Relaxed point defects in Er6PtBr10 (P-1)

Each is one defect in a periodic cell, named by the atoms that it adds and removes. Nearby atoms may have rearranged, and its site needn't be the most stable one. Unless it was free, the lattice is the bulk crystal's, which may come from another functional.

One interstitial Er atom (Br30Er19Pt3, charge +2, atomic moments summing to 0.7 μB), loosely relaxed in r2SCAN+rVV10:
52
Lattice="-3.5308 5.4036 8.2582 -6.0227 3.2587 -8.2884 -11.8558 -8.5612 0.0783" pbc="T T T"
Er -15.75 -4.801 -6.768
Br -13.144 -0.498 -6.637
Er -7.089 2.048 -6.192
Br -16.609 -2.178 -5.9
Br -13.258 -4.112 -5.175
Br -4.839 2.492 -4.463
Br -11.991 2.486 -4.41
Er -14.396 -1.623 -4.296
Br -8.326 0.829 -3.835
Br -11.812 -1.177 -3.07
Br -18.847 -1.066 -2.937
Br -10.768 5.519 -2.353
Br -15.461 -3.219 -2.253
Br -8.351 -3.102 -2.196
Er -6.071 1.239 -2.116
Er -13.222 1.254 -2.039
Er -9.22 -0.564 -1.496
Br -7.143 3.848 -1.497
Br -11.897 -4.768 -1.386
Er -16.347 -0.567 -1.427
Er -6.083 -2.226 -0.853
Er -8.564 6.306 -0.874
Er -13.213 -2.259 -0.659
Br -17.81 1.932 -0.682
Br -10.687 1.896 -0.746
Br -3.543 1.877 -0.744
Pt -9.553 8.642 -0.05
Pt -7.129 0.065 0
Pt -14.252 0.067 0.083
Br -3.602 -1.849 0.734
Er -12.938 -6.294 0.824
Br -17.826 -1.829 0.802
Br -10.699 -1.779 0.77
Er -15.264 2.406 0.78
Er -8.103 2.417 0.813
Br -9.524 4.865 1.439
Er -5.019 0.669 1.529
Br -14.138 -3.742 1.605
Er -12.142 0.738 1.563
Er -8.199 -1.02 2.129
Er -15.291 -1.195 2.152
Br -13.116 3.216 2.334
Br -5.897 3.175 2.308
Br -2.487 1.152 2.989
Br -9.639 1.284 3.01
Br -13.09 -0.667 3.898
Br -9.563 -2.311 4.4
Br -16.577 -2.336 4.493
Br -8.15 4.305 5.236
Er -14.314 -1.985 6.213
Er -5.637 4.757 6.726
Br -8.38 0.591 6.769

One interstitial Pt atom (Br30Er18Pt4, charge -2), relaxed in r2SCAN+rVV10:
52
Lattice="-3.5308 5.4036 8.2582 -6.0227 3.2587 -8.2884 -11.8558 -8.5612 0.0783" pbc="T T T"
Pt -17.8 -5.209 -8.021
Er -15.82 -4.488 -6.328
Er -7.045 2.107 -6.093
Br -13.087 -4.032 -4.987
Br -11.93 2.38 -4.452
Br -4.733 2.291 -4.35
Br -8.304 0.812 -3.83
Br -18.994 -1.118 -3.012
Br -11.727 -1.076 -2.931
Br -8.262 -2.795 -2.517
Br -15.397 -3.315 -2.327
Er -13.242 1.251 -2.104
Br -10.441 5.602 -2.104
Er -6.047 1.283 -2.029
Er -16.349 -0.761 -1.87
Br -7.487 3.713 -1.639
Er -9.244 -0.467 -1.462
Br -11.878 -4.767 -1.387
Er -13.275 -2.29 -0.79
Er -6.125 -2.258 -0.824
Br -10.767 1.919 -0.659
Br -3.508 1.857 -0.65
Er -8.146 6.528 -0.495
Pt -14.384 -0.005 -0.12
Pt -7.114 0.077 0.028
Pt -17.289 0.208 0.406
Er -15.575 2.323 0.615
Br -10.763 -1.723 0.731
Br -17.602 -3.002 0.774
Br -3.537 -1.822 0.77
Er -12.852 -6.168 0.925
Er -8.088 2.422 0.869
Br -7.111 -3.721 1.44
Er -12.413 0.693 1.522
Br -14.127 -3.694 1.562
Er -5.012 0.62 1.551
Br -9.478 4.881 1.574
Er -15.664 -1.19 1.999
Er -8.196 -1.107 2.083
Br -13.301 3.184 2.222
Br -10.684 -5.152 2.413
Br -6.115 2.791 2.815
Br -9.75 1.19 2.919
Br -2.539 1.188 3.027
Br -13.335 -0.699 3.756
Br -9.387 -2.34 4.334
Br -16.369 -2.423 4.624
Br -8.061 4.338 5.4
Er -14.035 -1.931 6.477
Br -11.582 -0.65 6.768
Br -8.174 0.672 6.773
Er -5.425 4.78 6.842

One interstitial Pt atom (Br30Er18Pt4, charge -4, atomic moments summing to 1.4 μB), loosely relaxed in r2SCAN+rVV10:
52
Lattice="-3.5308 5.4036 8.2582 -6.0227 3.2587 -8.2884 -11.8558 -8.5612 0.0783" pbc="T T T"
Pt -17.593 -5.11 -7.905
Br -9.51 1.281 -7.403
Er -6.962 2.209 -6.051
Er -15.852 -4.15 -5.783
Br -12.993 -4.06 -4.901
Br -11.863 2.462 -4.424
Br -4.599 2.147 -4.306
Br -15.139 0.598 -3.99
Br -8.178 0.667 -3.853
Br -11.665 -1.068 -2.917
Br -15.441 -3.054 -2.677
Br -8.218 -2.924 -2.399
Er -13.208 1.261 -2.058
Er -5.997 1.209 -2.018
Br -10.493 5.701 -2.01
Br -7.515 3.612 -1.662
Er -16.555 -0.582 -1.575
Er -9.189 -0.536 -1.413
Br -11.807 -4.723 -1.332
Er -13.345 -2.288 -0.831
Er -6.026 -2.308 -0.758
Br -3.516 2.034 -0.713
Br -10.699 1.889 -0.609
Er -8.079 6.561 -0.566
Pt -14.353 -0.004 -0.102
Pt -7.049 0.015 0.045
Br -17.376 -3.006 0.318
Pt -18.289 0.35 0.304
Er -15.943 2.089 0.57
Br -10.737 -1.684 0.755
Er -8.053 2.342 0.875
Er -12.904 -6.18 0.985
Br -7.1 -3.796 1.404
Br -14.182 -3.674 1.503
Er -4.841 0.567 1.492
Er -12.465 0.69 1.554
Br -9.25 4.922 1.596
Er -15.993 -1.017 1.78
Er -8.122 -1.152 2.126
Br -13.384 3.144 2.212
Br -10.832 -4.884 2.329
Br -5.945 2.9 2.606
Br -9.671 1.145 2.971
Br -2.564 1.221 3.168
Br -13.563 -0.73 3.684
Br -16.457 -2.46 4.686
Br -13.058 -4.389 5.162
Br -7.931 4.269 5.484
Br -11.382 -0.958 6.33
Er -14.087 -1.908 6.384
Br -8.209 0.616 6.787
Er -5.408 4.91 7.093

One interstitial Pt atom (Br30Er18Pt4, charge -1, atomic moments summing to 0.9 μB), loosely relaxed in r2SCAN+rVV10:
52
Lattice="-3.5308 5.4036 8.2582 -6.0227 3.2587 -8.2884 -11.8558 -8.5612 0.0783" pbc="T T T"
Pt -17.668 -5.195 -7.975
Br -9.498 1.476 -7.482
Er -15.824 -4.368 -6.096
Er -6.983 2.115 -6.052
Br -12.972 -4.016 -4.911
Br -11.962 2.464 -4.419
Br -4.679 2.223 -4.313
Br -8.255 0.725 -3.85
Br -11.753 -1.05 -2.902
Br -15.365 -3.199 -2.518
Br -8.286 -2.9 -2.437
Er -13.262 1.263 -2.079
Br -10.515 5.622 -2.109
Er -6.055 1.221 -2.02
Er -16.432 -0.715 -1.781
Br -7.537 3.653 -1.653
Er -9.241 -0.524 -1.457
Br -11.847 -4.751 -1.351
Er -13.327 -2.285 -0.795
Er -6.115 -2.288 -0.81
Br -10.785 1.888 -0.648
Br -3.479 1.854 -0.644
Er -8.232 6.44 -0.577
Pt -14.433 0.002 -0.091
Pt -7.121 0.036 0.04
Br -17.506 -2.843 0.398
Pt -17.456 0.306 0.479
Br -10.81 -1.71 0.736
Er -15.606 2.32 0.67
Er -8.146 2.361 0.847
Er -12.833 -6.155 0.949
Br -7.158 -3.753 1.408
Br -14.191 -3.699 1.533
Er -12.44 0.693 1.544
Er -5.034 0.633 1.56
Br -9.405 4.889 1.576
Er -15.732 -1.136 2.012
Er -8.207 -1.129 2.102
Br -13.288 3.188 2.23
Br -10.743 -5.053 2.396
Br -6.045 2.978 2.585
Br -9.763 1.156 2.945
Br -2.519 1.174 3.021
Br -13.379 -0.73 3.737
Br -9.259 -2.547 4.308
Br -16.395 -2.401 4.663
Br -13.014 -4.367 5.278
Br -7.992 4.304 5.451
Er -14.035 -1.885 6.434
Br -11.443 -0.864 6.568
Br -8.17 0.655 6.822
Er -5.377 4.832 6.913

One interstitial Pt atom (Br30Er18Pt4, charge -3, atomic moments summing to 0.8 μB), loosely relaxed in r2SCAN+rVV10:
52
Lattice="-3.5308 5.4036 8.2582 -6.0227 3.2587 -8.2884 -11.8558 -8.5612 0.0783" pbc="T T T"
Pt -17.633 -5.115 -7.896
Br -9.452 1.47 -7.447
Er -6.896 2.169 -6.004
Er -15.81 -4.145 -5.785
Br -12.979 -4.08 -4.9
Br -11.901 2.434 -4.424
Br -4.593 2.177 -4.268
Br -15.159 0.601 -3.973
Br -8.2 0.685 -3.844
Br -11.684 -1.055 -2.934
Br -15.425 -3.059 -2.679
Br -8.244 -2.921 -2.413
Er -13.222 1.274 -2.052
Er -6.024 1.206 -2.002
Br -10.448 5.642 -2.016
Br -7.513 3.627 -1.655
Er -16.534 -0.587 -1.574
Br -11.805 -4.739 -1.37
Er -9.226 -0.543 -1.434
Er -13.329 -2.28 -0.841
Er -6.072 -2.314 -0.766
Br -10.714 1.9 -0.619
Br -3.474 1.86 -0.616
Er -8.032 6.568 -0.546
Pt -14.342 -0.003 -0.097
Pt -7.099 0.018 0.055
Br -17.344 -3.012 0.323
Pt -18.295 0.346 0.296
Er -15.915 2.093 0.584
Br -10.761 -1.703 0.737
Er -8.142 2.342 0.855
Er -12.823 -6.106 0.955
Br -7.1 -3.793 1.412
Br -14.158 -3.67 1.501
Er -5.015 0.607 1.58
Er -12.465 0.701 1.571
Br -9.264 4.938 1.607
Er -15.967 -1.021 1.778
Er -8.194 -1.181 2.114
Br -13.393 3.159 2.211
Br -10.785 -4.883 2.332
Br -6.04 2.939 2.62
Br -9.712 1.133 2.975
Br -2.53 1.18 3.035
Br -13.529 -0.756 3.692
Br -16.44 -2.441 4.664
Br -13.048 -4.407 5.169
Br -7.962 4.28 5.493
Er -14.038 -1.925 6.397
Br -11.36 -0.936 6.368
Br -8.184 0.643 6.818
Er -5.313 4.846 6.963

One interstitial Pt atom (Br30Er18Pt4, charge -5, atomic moments summing to 0.7 μB), loosely relaxed in r2SCAN+rVV10:
52
Lattice="-3.5308 5.4036 8.2582 -6.0227 3.2587 -8.2884 -11.8558 -8.5612 0.0783" pbc="T T T"
Pt -17.524 -5.153 -7.95
Br -9.49 1.043 -7.34
Er -7.113 2.273 -6.119
Er -15.932 -4.172 -5.814
Br -8.599 4.504 -4.981
Br -12.993 -3.995 -4.883
Br -11.815 2.46 -4.418
Br -4.709 2.195 -4.333
Br -15.143 0.592 -3.985
Br -8.143 0.687 -3.825
Br -11.647 -1.099 -2.888
Br -15.465 -2.994 -2.654
Br -8.143 -2.923 -2.374
Er -13.182 1.238 -2.068
Er -5.884 1.148 -1.981
Br -10.66 5.745 -2.012
Br -7.515 3.601 -1.63
Er -16.571 -0.531 -1.51
Er -9.121 -0.54 -1.411
Br -11.817 -4.75 -1.295
Er -2.151 -0.411 -1.047
Br -3.478 2.28 -0.862
Er -13.354 -2.3 -0.815
Er -5.883 -2.242 -0.754
Br -10.68 1.864 -0.608
Er -8.316 6.442 -0.639
Pt -14.341 -0.004 -0.089
Pt -7.021 0.015 0.072
Br -17.483 -2.85 0.285
Pt -18.242 0.336 0.394
Er -15.878 2.112 0.588
Br -10.696 -1.697 0.76
Er -7.93 2.345 0.905
Er -13.019 -6.299 0.985
Er -4.578 0.516 1.319
Br -7.122 -3.81 1.356
Br -14.227 -3.681 1.51
Er -12.418 0.664 1.533
Br -9.309 4.891 1.578
Er -15.977 -0.98 1.843
Er -8.027 -1.146 2.149
Br -13.357 3.101 2.231
Br -10.907 -4.919 2.353
Br -5.772 2.908 2.497
Br -9.631 1.145 2.964
Br -13.546 -0.711 3.68
Br -16.495 -2.412 4.713
Br -13.076 -4.385 5.209
Br -7.919 4.217 5.309
Br -11.418 -0.964 6.346
Er -14.142 -1.908 6.351
Br -8.225 0.576 6.756

One interstitial Br atom (Br31Er18Pt3, charge -1), loosely relaxed in r2SCAN+rVV10:
52
Lattice="-3.5308 5.4036 8.2582 -6.0227 3.2587 -8.2884 -11.8558 -8.5612 0.0783" pbc="T T T"
Pt -17.853 -5.259 -8.158
Br -12.885 -0.426 -6.66
Er -15.789 -4.659 -6.565
Er -6.984 2.275 -6.021
Br -13.218 -4.183 -5.206
Br -4.506 1.66 -4.654
Br -17.662 -3.884 -4.585
Br -8.349 0.821 -3.886
Br -11.803 -1.127 -2.988
Br -18.92 -1.008 -2.904
Br -8.37 -3.178 -2.224
Er -6.062 1.162 -2.159
Br -15.452 -3.11 -2.148
Er -13.262 1.218 -2.105
Er -9.257 -0.626 -1.571
Br -12.107 -4.816 -1.479
Er -16.375 -0.592 -1.464
Br -7.261 3.801 -1.521
Er -6.133 -2.319 -0.767
Br -10.735 1.876 -0.812
Br -3.605 1.866 -0.774
Er -8.569 6.369 -0.774
Er -13.25 -2.265 -0.74
Br -17.751 1.868 -0.747
Pt -7.209 0.009 -0.064
Pt -14.28 0.059 0.033
Br -10.76 -1.754 0.718
Er -8.239 2.35 0.724
Br -17.84 -1.774 0.765
Br -3.594 -1.773 0.786
Er -15.309 2.377 0.813
Er -12.694 -6.189 1.12
Br -9.709 4.816 1.331
Er -5.155 0.68 1.432
Er -12.184 0.706 1.513
Br -10.161 -5.075 1.607
Br -14.223 -3.736 1.558
Er -8.252 -1.148 2.067
Er -15.318 -1.125 2.154
Br -6.079 3.188 2.247
Br -13.096 3.183 2.324
Br -2.873 1.204 2.891
Br -9.679 1.2 2.984
Br -13.075 -0.705 3.876
Br -6.069 -0.664 3.858
Br -9.456 -2.471 4.428
Br -16.463 -2.466 4.496
Br -8.141 4.119 5.364
Br -4.737 2.353 5.962
Er -14.317 -1.921 6.306
Br -8.335 0.567 6.804
Er -5.622 4.839 6.848

Er in place of one Pt atom (Br30Er19Pt2, charge +1, atomic moments summing to 3.2 μB), loosely relaxed in r2SCAN+rVV10:
51
Lattice="-3.5308 5.4036 8.2582 -6.0227 3.2587 -8.2884 -11.8558 -8.5612 0.0783" pbc="T T T"
Er -15.867 -4.785 -6.983
Br -13.072 -0.504 -6.812
Er -6.945 2.173 -6.42
Br -13.387 -4.282 -5.355
Br -4.669 2.326 -4.524
Br -12.043 2.539 -4.471
Er -17.754 -3.684 -4.196
Br -8.197 0.812 -4.005
Br -18.922 -1.195 -3.152
Br -11.82 -1.125 -3.029
Br -15.587 -3.037 -2.466
Br -8.315 -3.107 -2.372
Br -10.648 5.59 -2.342
Er -6.036 1.1 -2.186
Er -13.294 1.21 -2.131
Br -7.115 3.863 -1.771
Er -9.226 -0.597 -1.634
Br -11.945 -4.865 -1.527
Er -16.528 -0.48 -1.443
Er -6.123 -2.327 -0.853
Er -13.267 -2.301 -0.821
Br -3.515 1.827 -0.792
Br -10.729 1.857 -0.8
Er -8.526 6.503 -0.798
Pt -7.15 0.016 -0.071
Pt -14.341 -0.011 -0.019
Br -10.738 -1.83 0.641
Er -12.798 -6.471 0.694
Br -17.872 -1.932 0.749
Br -3.542 -1.828 0.743
Er -8.204 2.322 0.73
Er -15.329 2.327 0.818
Br -14.186 -3.856 1.387
Er -5.057 0.618 1.442
Br -9.443 4.904 1.376
Er -12.228 0.614 1.49
Er -8.224 -1.174 2.034
Er -15.368 -1.223 2.11
Br -10.575 -5.33 2.153
Br -5.967 3.129 2.172
Br -13.11 3.114 2.296
Br -9.677 1.173 2.909
Br -2.498 1.19 2.977
Br -13.152 -0.817 3.855
Br -9.489 -2.445 4.411
Br -16.511 -2.546 4.486
Br -8.016 4.207 5.305
Er -14.365 -2.068 6.318
Br -8.287 0.564 6.828
Er -5.512 4.791 6.842
Br -11.826 -1.189 7.469

Er in place of one Pt atom (Br30Er19Pt2, charge +3), relaxed in r2SCAN+rVV10:
51
Lattice="-3.5308 5.4036 8.2582 -6.0227 3.2587 -8.2884 -11.8558 -8.5612 0.0783" pbc="T T T"
Br -9.488 1.412 -7.246
Er -16.168 -4.769 -6.892
Br -13.185 -0.486 -6.726
Br -16.616 -2.187 -5.854
Er -7.013 1.428 -5.779
Br -7.887 4.24 -5.713
Br -13.572 -4.097 -5.364
Br -4.817 2.361 -4.433
Br -12.05 2.508 -4.367
Br -8.43 1.143 -3.467
Br -11.754 -1.006 -2.894
Br -10.008 4.823 -2.744
Br -8.233 -3.076 -2.276
Br -15.558 -2.98 -2.236
Er -13.262 1.301 -2.018
Er -5.953 1.322 -1.892
Br -11.856 -4.59 -1.532
Er -16.474 -0.468 -1.465
Er -9.206 -0.652 -1.385
Br -14.206 3.931 -1.348
Br -6.938 3.89 -1.193
Er -8.644 6.43 -0.875
Er -13.349 -2.149 -0.813
Er -6.099 -2.345 -0.685
Br -10.696 1.811 -0.608
Br -3.423 1.994 -0.47
Er -1.377 -0.088 -0.255
Pt -7.047 0.004 0.107
Pt -14.36 0.143 0.073
Br -10.786 -1.801 0.835
Br -18.072 -1.665 0.791
Er -8.169 2.263 0.847
Er -12.723 -5.514 0.857
Er -15.346 2.477 0.909
Br -9.622 4.67 1.266
Br -14.452 -3.551 1.605
Er -4.934 0.53 1.627
Er -12.243 0.711 1.633
Er -8.231 -1.162 2.192
Er -15.496 -0.914 2.177
Br -5.801 3.207 2.297
Br -13.13 3.217 2.432
Br -9.638 1.207 3.063
Br -13.234 -0.716 3.93
Br -9.491 -2.337 4.53
Br -16.77 -1.989 4.594
Er -5.157 3.854 4.931
Br -12.957 -4.269 5.331
Br -7.795 4.315 5.598
Er -14.448 -2.003 6.259
Br -12.035 -1.317 7.619

Er in place of one Pt atom (Br30Er19Pt2, charge -1), loosely relaxed in r2SCAN+rVV10:
51
Lattice="-3.5308 5.4036 8.2582 -6.0227 3.2587 -8.2884 -11.8558 -8.5612 0.0783" pbc="T T T"
Er -15.982 -4.724 -6.775
Br -13.042 -0.466 -6.726
Br -16.447 -2.078 -5.873
Er -6.848 1.805 -5.894
Br -13.351 -4.142 -5.287
Br -11.936 2.478 -4.414
Br -4.678 2.46 -4.311
Br -8.379 0.806 -3.723
Br -11.759 -1.077 -2.927
Br -19 -1.033 -2.876
Br -10.559 5.315 -2.503
Br -8.307 -3.103 -2.232
Br -15.526 -3.047 -2.228
Er -13.229 1.245 -2.056
Er -6.057 1.263 -2.03
Br -11.822 -4.618 -1.49
Er -16.454 -0.529 -1.465
Er -9.229 -0.622 -1.409
Br -7.191 3.847 -1.432
Er -13.32 -2.221 -0.765
Br -3.407 1.71 -0.755
Er -6.079 -2.288 -0.747
Br -10.692 1.866 -0.667
Er -8.695 6.474 -0.706
Pt -7.105 0.019 0.046
Pt -14.33 0.1 0.03
Er -0.876 0.119 0.243
Br -3.421 -1.768 0.638
Br -10.756 -1.777 0.83
Br -17.936 -1.745 0.772
Er -8.105 2.345 0.829
Er -15.383 2.405 0.796
Er -12.603 -5.82 0.919
Br -14.315 -3.658 1.536
Er -4.978 0.629 1.498
Br -9.516 4.727 1.506
Er -12.255 0.702 1.582
Er -15.416 -1.042 2.143
Er -8.168 -1.137 2.154
Br -5.883 3.131 2.326
Br -13.144 3.228 2.302
Br -2.333 1.087 2.775
Br -9.654 1.179 3.009
Br -13.196 -0.694 3.912
Br -16.617 -2.393 4.346
Br -9.435 -2.384 4.476
Br -8.342 4.238 5.177
Er -5.636 4.477 6.279
Er -14.55 -2.025 6.357
Br -8.314 0.61 6.786
Br -11.899 -1.336 7.574

Er in place of one Pt atom (Br30Er19Pt2, charge -3), relaxed in r2SCAN+rVV10:
51
Lattice="-3.5308 5.4036 8.2582 -6.0227 3.2587 -8.2884 -11.8558 -8.5612 0.0783" pbc="T T T"
Br -9.764 1.074 -7.47
Er -15.668 -4.337 -6.651
Er -7.847 2.48 -6.005
Br -13.126 -4.055 -5.134
Br -5.068 2.412 -4.74
Br -11.86 2.439 -4.434
Br -8.342 0.719 -3.776
Br -11.73 -1.151 -2.882
Br -8.314 -3.078 -2.253
Br -15.436 -2.967 -2.308
Er -5.976 1.223 -2.166
Er -13.17 1.205 -2.02
Er -8.906 5.98 -1.915
Br -6.893 3.876 -1.532
Br -11.937 -4.823 -1.383
Er -9.182 -0.578 -1.413
Er -16.4 -0.529 -1.355
Br -3.537 2.074 -0.994
Er -6.026 -2.261 -0.822
Er -13.268 -2.313 -0.686
Br -10.65 1.857 -0.684
Br -17.759 2.006 -0.73
Pt -7.031 0.052 -0.016
Pt -14.241 0.051 0.098
Er -9.184 7.803 0.501
Er -12.865 -6.522 0.818
Br -10.647 -1.78 0.848
Er -15.285 2.377 0.847
Er -7.96 2.403 0.776
Br -17.858 -1.599 0.922
Br -9.361 4.912 0.877
Er -4.755 0.706 1.361
Br -7.149 -3.762 1.466
Br -14.222 -3.745 1.541
Er -12.166 0.636 1.623
Er -8.034 -1.084 2.134
Er -15.337 -1.139 2.229
Br -5.795 3.209 2.237
Br -13.033 3.17 2.345
Br -10.759 -5.255 2.378
Br -9.542 1.268 2.974
Br -2.623 1.629 3.506
Br -13.118 -0.699 3.986
Br -16.605 -2.35 4.544
Br -9.327 -2.437 4.477
Br -12.711 -4.226 5.21
Br -8.154 4.317 5.2
Br -5.448 2.177 5.919
Er -14.434 -2.222 6.488
Br -8.46 0.495 6.742
Er -5.679 4.834 7.053

Er in place of one Pt atom (Br30Er19Pt2, charge +2, atomic moments summing to 0.8 μB), relaxed in r2SCAN+rVV10:
51
Lattice="-3.5308 5.4036 8.2582 -6.0227 3.2587 -8.2884 -11.8558 -8.5612 0.0783" pbc="T T T"
Er -15.914 -4.791 -6.998
Br -13.107 -0.523 -6.842
Er -6.971 2.16 -6.379
Br -13.442 -4.304 -5.406
Br -4.675 2.368 -4.504
Br -11.998 2.521 -4.474
Er -17.776 -3.67 -4.153
Br -8.213 0.847 -3.99
Br -18.913 -1.188 -3.121
Br -11.8 -1.123 -3.021
Br -15.565 -3.089 -2.464
Br -8.346 -3.11 -2.346
Br -10.698 5.57 -2.337
Er -6.038 1.089 -2.18
Er -13.231 1.233 -2.118
Br -7.151 3.87 -1.754
Er -9.233 -0.591 -1.623
Br -11.951 -4.872 -1.519
Er -16.407 -0.509 -1.513
Er -6.138 -2.337 -0.864
Er -13.213 -2.285 -0.793
Br -3.502 1.821 -0.798
Br -10.703 1.88 -0.768
Er -8.572 6.436 -0.835
Pt -7.144 0.009 -0.071
Pt -14.3 0.008 -0.013
Er -12.824 -6.438 0.722
Br -17.918 -1.837 0.659
Br -10.717 -1.832 0.67
Br -3.518 -1.822 0.729
Er -15.315 2.341 0.818
Er -8.176 2.309 0.765
Br -14.178 -3.855 1.398
Er -5.056 0.623 1.445
Br -9.45 4.913 1.381
Er -12.203 0.628 1.52
Er -8.189 -1.169 2.048
Er -15.358 -1.218 2.081
Br -5.926 3.161 2.144
Br -10.566 -5.363 2.184
Br -13.114 3.12 2.301
Br -9.655 1.168 2.935
Br -2.495 1.206 2.995
Br -13.172 -0.817 3.864
Br -9.435 -2.455 4.404
Br -16.557 -2.503 4.468
Br -8.019 4.21 5.292
Er -14.402 -2.044 6.246
Br -8.328 0.552 6.806
Er -5.544 4.789 6.81
Br -11.877 -1.319 7.46

Er in place of one Pt atom (Br30Er19Pt2, charge -2, atomic moments summing to 0.7 μB), loosely relaxed in r2SCAN+rVV10:
51
Lattice="-3.5308 5.4036 8.2582 -6.0227 3.2587 -8.2884 -11.8558 -8.5612 0.0783" pbc="T T T"
Br -9.752 1.101 -7.503
Er -15.657 -4.304 -6.597
Er -7.834 2.456 -5.969
Br -13.121 -4.075 -5.121
Br -5.063 2.414 -4.732
Br -11.861 2.438 -4.436
Br -8.352 0.693 -3.777
Br -11.726 -1.149 -2.879
Br -8.322 -3.085 -2.261
Br -15.438 -2.982 -2.304
Er -6.005 1.202 -2.163
Er -13.171 1.21 -2.023
Er -8.877 5.954 -1.919
Br -6.9 3.858 -1.535
Br -11.92 -4.837 -1.388
Er -9.187 -0.595 -1.401
Er -16.384 -0.53 -1.37
Br -3.541 2.043 -0.944
Er -6.055 -2.266 -0.821
Er -13.261 -2.313 -0.696
Br -10.653 1.854 -0.686
Br -17.763 2.011 -0.711
Pt -7.035 0.057 -0.001
Pt -14.24 0.043 0.091
Er -9.175 7.826 0.494
Er -12.856 -6.468 0.833
Br -10.66 -1.783 0.849
Er -7.996 2.401 0.78
Br -17.905 -1.558 0.897
Er -15.265 2.374 0.855
Br -9.371 4.933 0.85
Er -4.795 0.685 1.411
Br -7.135 -3.766 1.469
Br -14.22 -3.75 1.536
Er -12.17 0.638 1.627
Er -8.052 -1.095 2.142
Er -15.341 -1.142 2.209
Br -5.809 3.204 2.219
Br -13.026 3.177 2.339
Br -10.761 -5.216 2.364
Br -9.551 1.261 2.979
Br -2.608 1.65 3.468
Br -13.134 -0.704 3.98
Br -9.335 -2.435 4.48
Br -16.574 -2.388 4.558
Br -12.724 -4.217 5.213
Br -8.146 4.311 5.219
Br -5.42 2.191 5.879
Er -14.393 -2.187 6.458
Br -8.439 0.506 6.758
Er -5.668 4.824 7.007

Er in place of one Br atom (Br29Er19Pt3, charge +2), relaxed in r2SCAN+rVV10:
51
Lattice="-3.5308 5.4036 8.2582 -6.0227 3.2587 -8.2884 -11.8558 -8.5612 0.0783" pbc="T T T"
Er -15.797 -4.739 -6.699
Br -13.181 -0.481 -6.695
Er -7.132 2.119 -6.155
Br -13.25 -4.176 -5.254
Br -11.984 2.547 -4.424
Br -4.914 2.551 -4.398
Br -8.377 0.809 -3.839
Br -11.792 -0.99 -3.079
Br -18.849 -1.101 -2.912
Br -15.291 -3.07 -2.315
Br -8.431 -3.085 -2.282
Er -6.208 1.228 -2.092
Er -13.197 1.323 -2.082
Er -16.272 -0.655 -1.498
Br -7.191 3.858 -1.45
Br -11.781 -4.76 -1.439
Er -9.459 -0.453 -1.367
Er -6.134 -2.2 -0.771
Er -8.593 6.339 -0.814
Er -13.081 -2.14 -0.749
Br -3.64 1.886 -0.748
Br -10.725 2.097 -0.707
Pt -0.029 0.022 0
Pt -14.241 0.097 0.034
Pt -7.239 0.084 0.047
Er -9.638 -3.671 0.157
Er -13.001 -6.276 0.845
Br -17.848 -1.754 0.767
Br -3.658 -1.809 0.758
Er -15.233 2.394 0.867
Er -8.199 2.467 0.858
Br -14.095 -3.676 1.496
Er -12.12 0.664 1.528
Er -5.097 0.703 1.544
Br -9.527 4.937 1.519
Er -15.319 -1.12 2.135
Er -8.31 -0.936 2.212
Br -10.644 -5.266 2.265
Br -13.039 3.194 2.334
Br -5.96 3.215 2.31
Br -2.568 1.208 2.997
Br -9.697 1.354 3.09
Br -13.066 -0.742 3.876
Br -9.452 -2.368 4.497
Br -16.592 -2.338 4.492
Br -8.231 4.315 5.303
Br -4.775 2.298 5.977
Er -14.324 -2.066 6.179
Er -5.666 4.794 6.747
Br -8.43 0.632 6.823
Br -11.862 -1.165 7.661

Er in place of one Br atom (Br29Er19Pt3, charge +4), loosely relaxed in r2SCAN+rVV10:
51
Lattice="-3.5308 5.4036 8.2582 -6.0227 3.2587 -8.2884 -11.8558 -8.5612 0.0783" pbc="T T T"
Br -13.094 -0.464 -6.8
Er -15.75 -4.807 -6.699
Er -7.106 2.035 -6.191
Br -13.221 -4.14 -5.238
Br -4.924 2.494 -4.415
Br -8.344 0.799 -3.839
Br -11.855 -1.093 -3.106
Br -15.523 -3.059 -2.256
Br -8.436 -3.09 -2.296
Er -6.145 1.186 -2.091
Er -13.112 1.299 -2.094
Er -9.38 -0.59 -1.583
Er -16.33 -0.573 -1.358
Br -7.101 3.834 -1.435
Br -11.794 -4.707 -1.278
Er -6.186 -2.398 -0.868
Er -13.258 -2.245 -0.925
Br -10.637 2.016 -0.855
Er -8.576 6.279 -0.834
Br -3.614 1.807 -0.739
Br -17.765 1.883 -0.626
Pt -7.215 0.024 -0.039
Pt -14.166 0.072 0.047
Pt -9.531 8.625 -0.048
Br -3.613 -1.85 0.686
Er -12.97 -6.353 0.806
Br -17.815 -1.813 0.827
Er -8.132 2.471 0.846
Er -15.168 2.433 0.895
Er -11.966 0.763 1.425
Br -9.557 4.863 1.436
Br -14.108 -3.732 1.599
Er -5.05 0.59 1.556
Er -8.34 -1.115 1.965
Er -15.316 -1.032 2.185
Br -10.653 -5.376 2.309
Br -5.892 3.123 2.298
Br -12.964 3.192 2.321
Er -11.672 -2.855 2.765
Br -2.522 1.125 2.964
Br -9.546 1.274 3.03
Br -6.084 -0.722 3.807
Br -12.97 -0.616 3.93
Br -9.487 -2.379 4.506
Br -16.491 -2.339 4.486
Br -12.775 -4.169 5.194
Br -8.21 4.287 5.308
Br -4.679 2.285 5.88
Er -14.317 -1.908 6.281
Er -5.62 4.736 6.697
Br -8.365 0.532 6.773
